Relaxed surfaces of Be2GeSiP4 (I-4)

Miller indices refer to the conventional cell with roughly a = 5.2 Å, c = 10.3 Å. A slab's termination, or an adsorbate's site, needn't be the most stable one. Unless it was free, the lattice is the bulk crystal's, which may come from another functional.

A (102) slab (12 Be, 6 Ge, 24 P and 6 Si atoms), relaxed in r2SCAN with the first 16 atoms held:
48
Lattice="5.1544 0 0 0 14.5699 0 0 0 23.1446" pbc="T T F"
P 1.255 0.085 10.592
Be 2.577 1.819 10.643
P 1.387 3.646 10.601
Be 2.577 5.461 10.643
Si 2.577 9.104 10.643
P 1.191 10.883 10.649
Ge 2.577 12.746 10.643
P 1.322 7.232 10.731
P 3.832 5.547 12.414
P 3.964 9.107 12.422
P 3.768 1.775 12.47
Ge 0 3.638 12.465
Be 0 7.28 12.465
Be 0 10.923 12.465
Si 0 14.565 12.465
P 3.9 12.693 12.552
P 1.288 7.292 6.807
P 1.167 10.882 6.841
P 1.153 14.491 6.832
P 1.155 3.706 6.863
Ge 2.265 1.802 7.433
Be 2.267 5.514 7.373
Be 2.249 9.095 7.361
Si 2.224 12.63 7.417
Ge 0.072 7.302 8.723
Si 0.006 3.683 8.805
P 3.794 5.451 8.828
P 3.853 9.204 8.766
Be 0.024 10.921 8.78
P 3.986 12.746 8.772
Be 0.006 14.559 8.796
P 3.959 1.761 8.93
P 1.321 11.016 14.217
P 1.4 0.008 14.251
Be 2.616 1.819 14.341
P 1.205 7.202 14.288
Ge 2.577 9.05 14.301
Be 2.575 12.762 14.3
P 1.344 3.576 14.389
Si 2.645 5.442 14.378
Ge 4.792 0.106 15.734
Be 4.83 3.666 15.729
Be 4.848 7.229 15.74
Si 4.826 10.933 15.654
P 3.814 5.461 16.225
P 3.708 1.925 16.309
P 3.835 9.083 16.283
P 3.705 12.714 16.276

A (110) slab (6 Be, 3 Ge, 12 P and 3 Si atoms), relaxed in r2SCAN with the first 8 atoms held:
24
Lattice="6.3077 0 0 -2.0957 5.9494 0 0 0 23.1503" pbc="T T F"
P 3.151 2.179 10.595
Be 3.154 0 10.688
Si -1.048 2.975 10.688
P -0.998 5.228 10.781
Be 0 0 12.51
Ge 2.106 2.975 12.51
P 2.141 5.297 12.465
P -0.072 2.17 12.556
P 3.119 2.316 6.858
P -1.093 5.224 6.889
Be 4.995 3.13 7.434
Si 2.906 0.274 7.452
Ge 6.297 0.001 8.848
P 0.054 2.318 8.828
Be 2.137 2.92 8.789
P 2.051 5.094 8.895
P -1.026 5.106 14.26
P 3.217 2.249 14.425
Be -1.024 2.924 14.397
Si 1.063 5.943 14.357
Ge 6.089 0.29 15.767
Be 1.831 3.125 15.757
P 1.991 5.219 16.256
P -0.056 2.407 16.357

A (121) slab (10 Be, 5 Ge, 20 P and 5 Si atoms), relaxed in r2SCAN with the first 15 atoms held:
40
Lattice="6.3077 0 0 0.0104 9.6396 0 0 0 24.9311" pbc="T T F"
P 4.177 4.753 10.466
Be 2.106 4.132 10.67
P 3.167 8.347 11.018
Si 1.058 7.575 11.233
P 2.178 2.106 11.449
Ge 6.308 1.378 11.795
P 1.008 5.454 11.998
Be 5.26 4.821 12.357
P 6.283 8.885 12.715
Be 4.212 8.264 12.92
P 5.262 2.839 13.267
Si 3.154 2.067 13.482
P 4.284 6.238 13.698
Ge 2.106 5.51 14.045
P 3.114 9.586 14.248
P 3.989 4.074 7.058
P 3.318 6.222 7.353
Ge 2.268 2.708 7.788
P 2.231 0.511 7.945
Be 1.384 6.15 8.225
Be 0.33 0.118 8.736
P 0.907 4.205 8.759
Si 5.135 3.47 8.972
P 0.128 7.639 9.149
Ge 4.198 6.827 9.472
P 5.167 1.317 9.682
Be 3.109 0.678 10.053
Be 1.06 8.957 14.594
P 2.034 3.382 14.948
Be 6.245 2.853 15.245
P 0.957 6.932 15.46
Si 5.16 6.078 15.794
P 0.046 0.81 15.905
Ge 4.28 9.546 16.337
Be 3.448 3.209 16.533
P 5.313 4.102 16.736
Be 2.175 7.563 17.028
Si 1.543 0.07 17.329
P 4.234 7.458 17.315
P 3.193 1.433 17.736

A (116) slab (14 Be, 7 Ge, 28 P and 7 Si atoms), relaxed in r2SCAN with the first 24 atoms held:
56
Lattice="7.2894 0 0 0 12.0855 0 0 0 23.6666" pbc="T T F"
Be 0 4.386 10.055
Ge 3.645 4.386 10.055
Be 1.822 10.429 10.055
Si 5.467 10.429 10.055
P 1.915 0.488 10.439
P 5.374 0.57 10.4
P 3.69 6.678 10.427
P 7.244 6.51 10.506
Ge 0 1.088 11.608
Be 3.645 1.088 11.608
Si 1.822 7.131 11.608
Be 5.467 7.131 11.608
P 0.045 3.381 11.98
P 5.56 9.276 11.992
P 1.729 9.358 11.953
P 3.599 3.212 12.059
Be 1.822 3.834 13.16
Si 5.467 3.834 13.16
Be 0 9.876 13.16
Ge 3.645 9.876 13.16
P 3.69 0.083 13.532
P 1.915 5.978 13.544
P 5.374 6.061 13.505
P 7.244 12 13.611
P 1.924 7.239 7.108
P 7.264 1.25 7.152
P 3.622 1.317 7.197
P 5.431 7.262 7.188
Ge 4.462 11.347 7.326
Be 2.402 5.272 7.434
Si 4.664 5.27 7.411
Be 6.776 11.381 7.454
Si 1.749 1.575 8.417
Be 5.512 1.635 8.395
Ge 0.092 7.592 8.393
Be 3.596 7.686 8.395
P 1.721 3.831 8.867
P 5.573 3.803 8.873
P 0.057 9.924 8.9
P 3.594 9.851 8.929
Be 5.411 0.426 14.708
Be 3.705 6.445 14.719
Si 1.883 0.494 14.788
Ge 7.226 6.522 14.795
P 5.57 2.543 15.07
P 1.733 2.806 15.164
P 3.55 8.541 15.163
P 7.289 8.905 15.199
Ge 3.755 3.621 15.927
Be 7.178 3.58 15.916
Be 1.895 9.635 15.899
Si 5.297 9.66 15.891
P 2.449 11.488 16.716
P 4.723 11.586 16.686
P 6.645 5.415 16.812
P 4.4 5.577 16.782

A (114) slab (10 Be, 5 Ge, 20 P and 5 Si atoms), relaxed in r2SCAN with the first 16 atoms held:
40
Lattice="7.2894 0 0 3.6447 8.9241 0 0 0 23.3989" pbc="T T F"
Si 1.822 2.973 10.136
Be 5.467 2.973 10.136
P 5.56 5.152 10.141
P 9.019 5.227 10.089
Ge 3.645 5.947 11.188
Be 7.289 5.947 11.188
P 3.69 8.269 11.155
P 7.244 8.117 11.262
P 1.915 2.175 12.244
P 5.374 2.249 12.191
Be 5.467 8.92 12.239
Si 9.112 8.92 12.239
Be 3.645 2.97 13.29
Ge 7.289 2.97 13.29
P 7.335 5.292 13.258
P 3.599 5.14 13.365
P 3.667 5.396 6.762
P 7.278 5.524 6.82
Ge 8.128 3.528 7.296
Be 3.13 3.541 7.402
P 5.428 8.217 7.861
Be 9.212 5.918 7.973
Si 5.408 5.963 8.007
P 9.313 7.99 8.476
Be 0.146 0.113 8.958
Ge 7.262 8.9 9.024
P 3.712 2.326 9.06
P 7.238 2.274 9.095
Be 9.063 5.955 14.338
P 5.513 8.18 14.304
Si 5.521 5.926 14.385
P 9.121 8.14 14.368
Be 0.039 0.008 14.916
P 3.653 2.366 15.446
P 7.215 2.035 15.502
Ge 7.287 8.827 15.808
Be 5.527 3.242 15.993
Si 1.704 3.284 15.961
P 8.366 5.298 16.442
P 6.098 5.195 16.483

A (211) slab (10 Be, 5 Ge, 20 P and 5 Si atoms), relaxed in r2SCAN with the first 15 atoms held:
40
Lattice="6.3077 0 0 -0.0104 9.6396 0 0 0 24.9719" pbc="T T F"
P 2.131 1.963 10.613
Si 3.143 7.573 10.887
P 1.035 8.274 11.274
Ge 2.096 4.13 11.449
P 6.225 4.892 11.711
Be 1.048 0.687 12.011
P 5.3 1.39 12.198
Be 6.297 6.884 12.574
P 4.226 7.471 12.862
Si 5.249 3.441 13.136
P 3.141 4.142 13.523
Ge 4.191 9.637 13.698
P 2.023 0.76 13.961
Be 3.143 6.194 14.261
P 1.087 6.898 14.447
Ge 4.423 3.533 6.911
P 2.057 3.485 7.133
P 0.956 0.077 7.553
P 6.183 6.079 8.15
Be 2.795 9.277 8.17
Be 1.756 5.221 8.335
Si 1.075 2.119 8.6
P 5.245 2.741 8.987
Ge 0.081 8.139 9.097
P 4.244 9.027 9.565
Be 5.297 4.836 9.703
P 3.208 5.529 9.929
Be 4.199 1.436 10.325
Be 2.142 2.736 14.888
P 0.063 3.329 15.159
Si 1.043 8.891 15.463
P 5.203 0.055 15.842
Ge 0.109 5.516 15.937
Be 4.913 2.188 16.196
P 4.296 6.293 16.196
Be 3.885 8.25 16.714
P 3.024 2.696 17.006
Si 2.975 4.834 17.102
P 1.931 8.325 17.51
P 1.327 6.144 17.88

A (100) slab (8 Be, 4 Ge, 16 P and 4 Si atoms), relaxed in r2SCAN:
32
Lattice="5.1544 0 0 0 10.2962 0 0 0 24.4046" pbc="T T F"
P 1.941 1.62 7.035
P 3.521 3.274 7.092
Si 0.099 2.442 8.358
Ge 3.004 10.131 8.354
Be 2.859 4.72 8.512
Be 4.619 8.366 8.72
P 3.757 6.504 9.427
P 1.318 3.87 9.602
P 1.236 9.118 9.605
P 4.021 1.283 9.858
Be 2.643 2.59 10.894
Ge 5.117 5.211 10.89
Si 2.476 7.743 10.886
Be 0.072 0.008 10.999
P 1.327 1.348 12.116
P 3.779 3.842 12.242
P 3.953 8.99 12.163
P 1.251 6.496 12.289
Be 2.505 5.156 13.406
Ge 2.614 0.063 13.515
Si 0.101 2.595 13.518
Be 5.089 7.738 13.51
P 3.711 6.431 14.547
P 1.341 3.97 14.799
P 1.259 9.018 14.803
P 3.975 1.356 14.978
Be 3.113 3.218 15.685
Be 4.873 9.869 15.892
Si 2.478 7.59 16.046
Ge 4.728 4.983 16.05
P 4.21 8.422 17.313
P 0.636 6.768 17.37

A (123) slab (24 Be, 12 Ge, 48 P and 12 Si atoms), relaxed in r2SCAN with the first 36 atoms held:
96
Lattice="11.5256 0 0 2.3051 12.4029 0 0 0 25.3814" pbc="T T F"
Ge 10.373 4.498 10.777
Ge 11.526 10.7 10.777
P 0.65 3.047 10.971
P 1.803 9.248 10.971
Si 8.068 1.719 11.256
Si 9.221 7.92 11.256
P 9.869 0.392 11.542
P 11.022 6.593 11.542
Be 6.915 5.141 11.734
Be 8.068 11.342 11.734
P 8.57 3.77 12.048
P 9.723 9.972 12.048
Be 4.61 2.362 12.212
Be 5.763 8.563 12.212
P 6.267 0.952 12.376
P 7.419 7.154 12.376
Ge 3.458 5.784 12.691
Ge 4.61 11.985 12.691
P 5.26 4.332 12.884
P 6.413 10.533 12.884
Si 1.153 3.004 13.169
Si 2.305 9.206 13.169
P 2.954 1.677 13.455
P 4.106 7.879 13.455
Be 10.373 0.225 13.647
Be 11.526 6.426 13.647
P 1.655 5.055 13.961
P 2.807 11.257 13.961
Be 9.221 3.647 14.126
Be 10.373 9.848 14.126
P 10.877 2.237 14.289
P 12.029 8.439 14.289
Ge 6.915 0.867 14.604
Ge 8.068 7.069 14.604
P 9.871 5.617 14.798
P 11.023 11.819 14.798
Ge 2.456 8.071 6.538
P 3.707 6.096 7.23
P 1.754 0.229 7.347
P 2.231 4.421 7.6
P 3.211 10.489 7.73
Si 12.828 11.504 7.853
Si 11.935 5.5 7.975
P 12.178 7.646 8.098
P 11.277 1.102 8.193
Be 9.631 2.524 8.312
Be 10.452 8.738 8.333
Ge 5.683 3.207 8.367
P 9.888 4.632 8.44
Ge 6.744 9.4 8.39
P 10.816 10.808 8.487
Be 8.188 5.979 8.816
Be 9.264 12.278 8.807
P 7.683 1.849 9.013
P 8.641 8.018 9.061
Si 3.286 0.443 9.323
Si 4.591 6.574 9.339
P 7.414 11.472 9.489
P 6.379 5.197 9.574
Be 2.372 3.862 9.842
Be 3.512 10.03 9.916
P 4.014 2.465 10.022
P 5.154 8.648 10.055
Be 12.699 7.281 10.325
Be 11.557 1.047 10.409
P 2.812 5.86 10.508
P 3.925 12.028 10.555
Si 5.623 4.211 15.117
Si 6.841 10.483 15.116
P 7.523 2.974 15.35
P 8.675 9.166 15.379
Be 3.44 1.585 15.659
Be 4.596 7.793 15.672
P 6.213 6.317 15.819
P 5.081 0.144 15.855
Be 3.463 11.096 15.873
Be 2.356 4.81 16.105
P 4.031 3.5 16.415
P 2.893 6.833 16.386
P 5.119 9.774 16.351
P 1.759 0.643 16.633
Ge 11.5 2.145 16.592
Ge 12.681 8.294 16.58
Si 10.409 5.544 17.028
Si 11.543 11.832 17.041
P 13.373 10.466 17.169
Be 8.489 2.993 17.267
P 12.203 4.217 17.314
Be 7.388 5.607 17.338
Be 9.695 9.168 17.269
Be 8.61 11.827 17.337
P 9.756 1.413 17.92
P 10.94 7.567 17.904
Ge 4.052 11.174 18.203
P 8.81 4.768 18.41
P 10.01 10.947 18.413

A (112) slab (8 Be, 4 Ge, 16 P and 4 Si atoms), relaxed in r2SCAN with the first 16 atoms held:
32
Lattice="6.3077 0 0 0 7.2894 0 0 0 23.6287" pbc="T T F"
P 2.178 3.599 9.925
P 5.262 5.56 9.934
P 5.21 1.729 10.008
P 2.071 0.045 10.077
Be 0 0 10.729
Be 3.154 1.822 10.729
Ge 0 3.645 10.729
Si 3.154 5.467 10.729
P 3.156 1.915 12.908
P 0.072 7.244 12.899
P 3.104 5.374 12.982
P 6.273 3.69 13.051
Ge 4.202 0 13.704
Si 1.048 1.822 13.704
Be 4.202 3.645 13.704
Be 1.048 5.467 13.704
P 1.029 1.84 6.829
P 4.279 7.248 6.846
P 4.18 3.667 7.396
P 1.009 5.318 7.438
Be 2.095 3.517 7.642
Ge 2.14 0.018 7.708
Si 5.292 1.752 7.727
Be 5.234 5.5 7.695
P 4.168 3.572 15.928
P 1.084 5.394 15.928
P 1.049 1.755 15.967
P 4.168 7.272 16.083
Be 5.271 1.803 16.218
Be 2.045 7.211 16.218
Si 5.279 5.386 16.558
Ge 2.094 3.583 17.173

A (113) slab (18 Be, 9 Ge, 36 P and 9 Si atoms), relaxed in r2SCAN with the first 27 atoms held:
72
Lattice="7.2894 0 0 3.6447 15.0189 0 0 0 24.8764" pbc="T T F"
Si 1.822 3.091 10.431
Be 5.467 3.091 10.431
P 3.69 8.477 10.698
P 7.244 8.342 10.826
Ge 3.645 6.183 11.055
Be 7.289 6.183 11.055
P 9.019 11.498 11.317
P 5.56 11.432 11.38
Be 5.467 9.274 11.68
Si 9.112 9.274 11.68
P 3.69 14.66 11.947
P 7.244 14.525 12.075
Ge 3.645 12.365 12.304
Be 7.289 12.365 12.304
P 1.915 2.596 12.629
P 5.374 2.662 12.567
Be 1.822 0.438 12.929
Si 5.467 0.438 12.929
P 7.335 5.824 13.197
P 3.599 5.688 13.324
Be 3.645 3.529 13.554
Ge 7.289 3.529 13.554
P 5.374 8.845 13.816
P 9.205 8.779 13.878
Be 1.822 6.621 14.178
Si 5.467 6.621 14.178
P 7.335 12.007 14.446
P 3.64 4.975 6.793
P 7.241 5.095 6.789
Ge 0.811 3.194 7.547
P 5.389 7.951 7.482
Be 3.109 3.221 7.661
Be 1.863 5.669 7.85
Si 5.391 5.745 7.912
P 1.915 7.774 8.067
P 7.291 11.147 8.084
Be 3.71 8.831 8.462
Ge 7.213 8.878 8.509
P 3.568 10.923 8.632
P 5.382 14.137 8.671
Be 9.04 11.933 9.1
Si 5.494 11.945 9.158
P 9.242 14.033 9.163
P 7.239 2.221 9.527
P 3.701 2.271 9.476
Be 0.089 0.03 9.728
Ge 7.237 14.95 9.742
P 5.557 5.242 10.143
P 1.727 5.322 10.097
P 3.612 11.885 14.648
Ge 7.281 9.728 14.741
Be 3.643 9.733 14.811
P 1.885 0.005 15.108
P 9.172 14.981 15.153
Be 9.079 12.819 15.436
Si 5.531 12.811 15.499
Be 7.36 0.878 15.621
P 3.726 3.021 15.769
P 7.28 3.019 15.902
Be 5.464 4.104 16.246
Si 1.908 4.072 16.315
P 1.898 6.247 16.392
P 5.481 6.194 16.412
Ge 3.696 0.717 16.525
Be 7.334 7.044 16.818
P 3.671 9.418 17.03
P 7.227 9.119 17.086
Be 5.543 10.369 17.443
Si 9.006 10.403 17.41
P 8.379 12.461 17.622
P 6.118 12.364 17.678
Ge 3.687 7.067 17.82

A (305) slab (16 Be, 8 Ge, 32 P and 8 Si atoms), relaxed in r2SCAN with the first 24 atoms held:
64
Lattice="5.1544 0 0 -2.5772 20.114 0 0 0 24.3476" pbc="T T F"
P 1.322 7.375 10.398
Be 2.577 5.604 10.472
P 1.387 3.792 10.594
Be 2.577 1.976 10.801
P 1.255 0.245 10.908
Ge 0 18.463 11.131
P -1.387 16.608 11.305
Si 0 14.835 11.461
P -1.255 12.979 11.718
Be 0 11.208 11.791
P -1.191 9.396 11.913
Be 0 7.58 12.121
P 3.832 5.849 12.227
Ge 0 3.953 12.45
P 3.768 2.098 12.625
Si 0 0.325 12.78
P 1.322 18.583 13.037
Be 2.577 16.812 13.11
P 1.387 15 13.232
Be 2.577 13.184 13.44
P 1.255 11.453 13.546
Ge 2.577 9.557 13.77
P 1.191 7.702 13.944
Si 2.577 5.929 14.099
P 1.142 3.491 6.885
P -1.446 19.832 7.193
P -1.412 16.243 7.527
Ge 2.19 1.685 7.626
P -1.294 12.686 7.811
Si -0.374 18.053 7.939
P 3.703 9.146 8.203
Be -0.333 14.529 8.205
P 3.675 5.373 8.474
Be -0.331 10.968 8.552
Si 0.014 3.679 8.769
Ge -0.366 7.257 8.885
Be 5.131 -0.001 9.126
P 3.924 1.779 9.11
P 1.401 18.29 9.271
Be 2.598 16.479 9.432
P 1.276 14.764 9.592
Ge 2.64 12.864 9.707
P 1.208 11.038 10.003
Si 2.551 9.257 10.121
P 1.317 4.069 14.371
Be 2.622 2.323 14.478
P 1.404 0.506 14.56
P -1.257 17.081 14.843
Be 0.015 18.821 14.77
Ge 0.008 15.145 15.107
P -1.373 13.291 15.267
Be -0.306 7.683 15.426
Si 0.084 11.562 15.469
Be -0.364 4.262 15.682
P -1.183 9.669 15.693
Ge 4.804 0.741 16.028
P 3.707 6.061 16.001
Si 2.261 17.15 16.29
P 3.698 2.588 16.445
Be 2.259 13.49 16.709
Be 2.548 10.605 16.809
P 1.135 18.959 16.759
P 1.259 15.356 17.082
P 1.11 11.823 17.435

A (305) slab (32 Be, 16 Ge, 64 P and 16 Si atoms), relaxed in r2SCAN with the first 48 atoms held:
128
Lattice="10.3088 0 0 -2.5772 20.114 0 0 0 24.454" pbc="T T F"
P -1.387 13.305 10.3
P 3.768 13.305 10.3
Si 0 11.533 10.456
Si 5.154 11.533 10.456
P 3.9 9.677 10.712
P 9.054 9.677 10.712
Be 0 7.906 10.785
Be 5.154 7.906 10.785
P 3.964 6.094 10.908
P 9.118 6.094 10.908
Be 0 4.278 11.115
Be 5.154 4.278 11.115
P 3.832 2.547 11.222
P 8.987 2.547 11.222
Ge 0 0.651 11.445
Ge 5.154 0.651 11.445
P 1.191 18.909 11.619
P 6.345 18.909 11.619
Si 2.577 17.137 11.775
Si 7.732 17.137 11.775
P 1.322 15.281 12.032
P 6.477 15.281 12.032
Be 2.577 13.51 12.105
Be 7.732 13.51 12.105
P 1.387 11.698 12.227
P 6.541 11.698 12.227
Be 2.577 9.882 12.434
Be 7.732 9.882 12.434
P 1.255 8.151 12.541
P 6.409 8.151 12.541
Ge 2.577 6.255 12.764
Ge 7.732 6.255 12.764
P 1.191 4.399 12.938
P 6.345 4.399 12.938
Si 2.577 2.627 13.094
Si 7.732 2.627 13.094
P 1.322 0.771 13.351
P 6.477 0.771 13.351
Be 0 19.114 13.424
Be 5.154 19.114 13.424
P -1.191 17.302 13.546
P 3.964 17.302 13.546
Be 0 15.486 13.754
Be 5.154 15.486 13.754
P -1.322 13.755 13.86
P 3.832 13.755 13.86
Ge 0 11.859 14.083
Ge 5.154 11.859 14.083
P 3.713 5.907 7.23
P 8.957 6.017 7.188
P -0.552 9.976 7.242
P 3.737 2.096 7.487
P 8.888 2.146 7.482
Be -0.192 7.855 7.659
P 1.162 18.596 7.824
P 6.307 18.645 7.822
Ge 4.861 4.034 7.898
Ge -0.293 4.087 7.884
Be 4.632 7.741 7.875
P 1.238 14.995 8.092
P 6.426 15.077 8.121
Si 4.802 0.277 8.236
Si 9.949 0.322 8.233
P 1.151 11.088 8.454
P 6.279 11.52 8.484
Be 2.229 16.832 8.503
Be 7.385 16.909 8.525
Ge 2.908 9.337 8.631
Be 2.223 13.257 8.727
Ge 7.872 9.862 8.764
Be 7.379 13.325 8.817
P 6.456 7.903 8.907
Si 7.743 6.066 9.094
P 1.293 7.714 9.084
Si 2.556 5.918 9.165
Be 2.586 2.276 9.44
Be 7.738 2.337 9.435
P 1.368 4.032 9.417
P 6.552 4.142 9.387
P 1.407 0.484 9.577
P 6.562 0.517 9.576
Be 0.019 18.777 9.753
Be 5.165 18.799 9.754
P -1.299 17.069 9.901
P 3.835 17.079 9.891
Ge 0.048 15.143 10.034
Ge 5.194 15.173 10.017
P 8.95 9.982 14.289
P 3.701 10.052 14.319
Si 0.059 8.229 14.509
Si 5.161 8.259 14.517
P 3.9 6.376 14.69
P 9.078 6.351 14.687
Be 0.032 4.589 14.803
Be 5.179 4.625 14.799
P 3.969 2.811 14.876
P 9.131 2.762 14.876
Be -0.005 0.95 15.09
Be 5.153 1.02 15.085
P 6.484 19.289 15.181
P 1.295 19.417 15.159
Ge 7.724 17.319 15.444
Ge 2.548 17.498 15.372
P 1.264 15.637 15.483
Be 7.4 10.074 15.733
P 6.447 15.391 15.676
Si 7.889 13.554 15.771
Be 2.157 10.168 15.861
Si 2.845 14.089 15.862
Be 7.388 6.513 15.993
Be 2.24 6.57 16.031
P 6.397 11.922 16.09
P 1.188 12.366 16.144
Ge 7.365 2.962 16.347
P 6.371 8.333 16.332
Ge 2.203 2.988 16.352
P 1.183 8.389 16.391
Si -0.327 19.325 16.628
Si 4.831 19.31 16.607
Be 4.588 15.549 16.677
P 6.278 4.829 16.75
P 1.119 4.86 16.756
Be -0.194 15.578 16.932
P 6.287 1.037 17.061
P 1.118 1.051 17.066
P -0.611 13.471 17.279
P 3.827 17.484 17.325
P -1.264 17.465 17.387
